Relaxed structures: Fd-3m Ge(110) on Pnma LaGaO3(100)

2 cells of Ge(110) on 1 of LaGaO3(100), with [001] along [001]; the film is strained by −2.6% and −2.9% in the plane and +2.0% along its normal. The learned potential PET-MAD placed the film on the substrate, for up to three pairs of terminations. DFT then relaxed up to 6 Å on each side of the interface, with the rest of the substrate held and the rest of the film rigid, and the same atoms of each slab alone.

The interface (Ga14Ge44H4La14O42), relaxed in r2SCAN+rVV10:
118
Lattice="5.5103 0 0 0 7.7711 0 0 0 56" pbc="T T F"
O 1.032 3.967 7.085
O 1.028 7.688 7.085
La 0.16 1.944 7.932
O 3.164 5.83 7.937
O 2.596 1.939 8.114
Ga 2.615 3.963 8.127
La 0.061 5.83 8.148
Ga 2.613 7.696 8.126
O 4.293 0.219 9.187
O 4.291 3.667 9.183
O 1.589 4.148 9.72
O 1.587 7.505 9.719
La 2.841 1.942 10.641
O 0.347 1.943 10.783
Ga 5.508 3.898 10.801
O 5.153 5.828 10.791
Ga 5.508 7.759 10.802
La 2.749 5.828 10.995
O 4.005 0.286 12.046
O 4.006 3.598 12.045
O 1.233 4.173 12.347
O 1.233 7.484 12.347
La 5.482 1.943 13.451
O 3.137 5.828 13.523
Ga 2.755 0 13.573
O 2.374 1.943 13.623
Ga 2.755 3.886 13.573
La 0.028 5.828 13.695
O 4.277 0.287 14.799
O 4.277 3.599 14.799
O 1.522 4.173 15.092
O 1.522 7.484 15.092
La 2.784 1.943 16.197
Ga 0 0 16.319
Ga 0 3.886 16.319
O 5.129 5.828 16.269
O 0.382 1.943 16.368
La 2.727 5.828 16.44
O 3.988 0.287 17.545
O 3.988 3.599 17.545
O 1.233 4.173 17.838
O 1.233 7.484 17.838
La 5.482 1.943 18.942
O 3.137 5.828 19.014
Ga 2.755 0 19.064
O 2.374 1.943 19.114
Ga 2.755 3.886 19.064
La 0.028 5.828 19.186
O 4.296 0.252 20.259
O 4.296 3.634 20.259
O 1.541 4.136 20.627
O 1.541 7.521 20.627
La 2.772 1.943 21.664
O 5.203 5.828 21.747
Ga 5.508 0.006 21.821
Ga 5.508 3.88 21.821
O 0.338 1.943 21.853
La 2.758 5.829 21.887
O 3.939 0.211 22.937
O 3.939 3.674 22.936
O 1.073 4.115 23.531
O 1.073 7.542 23.531
O 2.397 1.943 24.263
O 2.99 5.829 24.302
Ga 2.755 0.04 24.433
Ga 2.755 3.846 24.432
La 5.433 1.943 24.494
La 5.333 5.829 24.73
O 4.176 0.13 25.718
O 4.176 3.758 25.718
Ge 1.691 1.948 27.183
Ge 1.841 5.834 27.161
Ge 3.235 0.066 27.429
Ge 3.234 3.83 27.429
Ge 0.662 5.834 29.312
Ge 4.751 0.01 29.351
Ge 0.658 1.948 29.379
Ge 4.751 3.886 29.351
Ge 1.993 1.948 31.397
Ge 3.391 3.902 31.379
Ge 1.963 5.834 31.374
Ge 3.391 7.766 31.379
Ge 4.732 0.006 33.414
Ge 0.64 1.948 33.414
Ge 4.732 3.891 33.414
Ge 0.64 5.834 33.414
Ge 3.396 0.006 35.454
Ge 1.976 1.949 35.454
Ge 3.396 3.891 35.454
Ge 1.976 5.834 35.454
Ge 4.732 0.006 37.495
Ge 0.64 1.948 37.495
Ge 4.732 3.891 37.495
Ge 0.64 5.834 37.495
Ge 3.396 0.006 39.535
Ge 1.976 1.949 39.535
Ge 3.396 3.891 39.535
Ge 1.976 5.834 39.535
Ge 4.732 0.006 41.575
Ge 0.64 1.948 41.575
Ge 4.732 3.891 41.575
Ge 0.64 5.834 41.575
Ge 3.396 0.008 43.611
Ge 1.98 1.95 43.611
Ge 3.396 3.893 43.611
Ge 1.98 5.836 43.611
Ge 4.725 0.008 45.65
Ge 0.644 1.952 45.645
Ge 4.725 3.894 45.65
Ge 0.644 5.837 45.645
Ge 3.387 0.012 47.678
Ge 1.98 1.954 47.676
Ge 3.387 3.897 47.678
Ge 1.98 5.84 47.676
H 4.36 0.009 48.872
H 1.012 1.953 48.874
H 4.36 3.895 48.872
H 1.012 5.839 48.874

The strained slab of Fd-3m Ge(110) alone (Ge44H4), relaxed in r2SCAN+rVV10:
48
Lattice="5.5103 0 0 0 7.7711 0 0 0 35.84" pbc="T T F"
Ge 1.646 1.954 6.937
Ge 1.646 5.839 6.937
Ge 2.897 0.011 7.747
Ge 2.897 3.897 7.747
Ge 0.649 1.951 9.284
Ge 0.649 5.836 9.284
Ge 4.699 0.008 9.366
Ge 4.699 3.893 9.366
Ge 3.366 0.006 11.424
Ge 1.94 1.949 11.377
Ge 3.366 3.892 11.424
Ge 1.94 5.835 11.377
Ge 4.714 0.004 13.442
Ge 0.623 1.947 13.442
Ge 4.714 3.89 13.442
Ge 0.623 5.832 13.442
Ge 3.378 0.004 15.482
Ge 1.959 1.947 15.482
Ge 3.378 3.889 15.482
Ge 1.959 5.832 15.482
Ge 4.714 0.004 17.523
Ge 0.623 1.947 17.523
Ge 4.714 3.89 17.523
Ge 0.623 5.832 17.523
Ge 3.378 0.004 19.563
Ge 1.959 1.947 19.563
Ge 3.378 3.889 19.563
Ge 1.959 5.832 19.563
Ge 4.714 0.004 21.603
Ge 0.623 1.947 21.603
Ge 4.714 3.89 21.603
Ge 0.623 5.832 21.603
Ge 3.379 0.006 23.639
Ge 1.962 1.949 23.639
Ge 3.379 3.891 23.639
Ge 1.962 5.834 23.639
Ge 4.708 0.006 25.678
Ge 0.626 1.95 25.673
Ge 4.708 3.892 25.678
Ge 0.626 5.836 25.673
Ge 3.37 0.01 27.706
Ge 1.963 1.952 27.705
Ge 3.37 3.896 27.706
Ge 1.963 5.838 27.705
H 4.343 0.007 28.9
H 0.995 1.951 28.902
H 4.343 3.893 28.9
H 0.995 5.837 28.902

The interface (Ga14Ge44H4La14O42), relaxed in r2SCAN+rVV10:
118
Lattice="5.5103 0 0 0 7.7711 0 0 0 56" pbc="T T F"
O 4.745 7.749 7.109
O 1.026 3.901 7.155
La 0.128 1.846 8.137
O 2.537 1.768 8.062
O 2.949 5.832 8.101
Ga 3.117 7.728 8.091
Ga 2.582 3.889 8.175
La 0.034 5.755 8.191
O 4.255 3.638 9.12
O 1.3 7.517 9.491
O 4.018 0.18 9.713
O 1.591 4.049 9.803
La 2.779 1.924 10.797
O 5.134 5.769 10.835
O 0.307 1.94 10.888
Ga 0.008 3.883 10.917
Ga 5.49 7.729 10.906
La 2.716 5.895 10.95
O 3.98 3.593 12.089
O 4.046 0.281 12.237
O 1.233 4.173 12.417
O 1.233 7.484 12.417
La 5.482 1.943 13.521
Ga 2.755 0 13.643
Ga 2.755 3.886 13.643
O 3.137 5.828 13.593
O 2.374 1.943 13.693
La 0.028 5.828 13.765
O 4.277 0.287 14.869
O 4.277 3.599 14.869
O 1.522 4.173 15.162
O 1.522 7.484 15.162
La 2.784 1.943 16.267
O 5.129 5.828 16.339
Ga 0 0 16.388
O 0.382 1.943 16.438
Ga 0 3.886 16.388
La 2.727 5.828 16.51
O 3.988 0.287 17.614
O 3.988 3.599 17.614
O 1.233 4.173 17.908
O 1.233 7.484 17.908
La 5.482 1.943 19.012
Ga 2.755 0 19.134
Ga 2.755 3.886 19.134
O 3.137 5.828 19.084
O 2.374 1.943 19.183
La 0.028 5.828 19.256
O 4.312 3.625 20.313
O 4.191 0.275 20.467
O 1.45 7.508 20.562
O 1.553 4.141 20.697
La 2.781 1.928 21.801
O 5.178 5.849 21.815
Ga 0.031 0.018 21.877
O 0.35 1.963 21.928
Ga 5.503 3.904 21.872
La 2.752 5.851 21.932
O 3.937 3.69 22.984
O 1.382 7.496 23.229
O 4.214 0.249 23.376
O 1.101 4.153 23.546
O 2.446 1.995 24.359
O 3.069 5.829 24.364
La 0.022 2.007 24.511
Ga 2.794 3.907 24.528
Ga 2.673 0.041 24.624
La 5.46 5.965 24.692
O 1.106 0.261 25.846
O 4.234 3.561 25.796
Ge 1.783 5.05 27.149
Ge 3.571 6.798 27.195
Ge 2.063 0.866 27.413
Ge 3.215 3.125 27.36
Ge 0.578 1.045 29.337
Ge 4.71 3.012 29.306
Ge 0.644 4.942 29.302
Ge 4.711 6.857 29.343
Ge 3.373 2.988 31.348
Ge 1.95 4.92 31.35
Ge 1.954 1.055 31.352
Ge 3.352 6.872 31.354
Ge 0.614 1.045 33.381
Ge 4.705 2.988 33.381
Ge 0.614 4.93 33.381
Ge 4.705 6.873 33.381
Ge 1.95 1.045 35.421
Ge 3.369 2.987 35.421
Ge 1.95 4.93 35.421
Ge 3.369 6.873 35.421
Ge 0.614 1.045 37.461
Ge 4.705 2.988 37.461
Ge 0.614 4.93 37.461
Ge 4.705 6.873 37.461
Ge 1.95 1.045 39.502
Ge 3.369 2.987 39.502
Ge 1.95 4.93 39.502
Ge 3.369 6.873 39.502
Ge 0.614 1.045 41.542
Ge 4.705 2.988 41.542
Ge 0.614 4.93 41.542
Ge 4.705 6.873 41.542
Ge 1.953 1.046 43.577
Ge 3.369 2.989 43.578
Ge 1.953 4.932 43.577
Ge 3.369 6.875 43.578
Ge 0.617 1.048 45.612
Ge 4.698 2.99 45.617
Ge 0.617 4.934 45.612
Ge 4.698 6.875 45.617
Ge 1.953 1.05 47.643
Ge 3.36 2.994 47.644
Ge 1.953 4.936 47.643
Ge 3.36 6.879 47.644
H 0.985 1.049 48.841
H 4.333 2.991 48.838
H 0.985 4.935 48.841
H 4.333 6.877 48.838
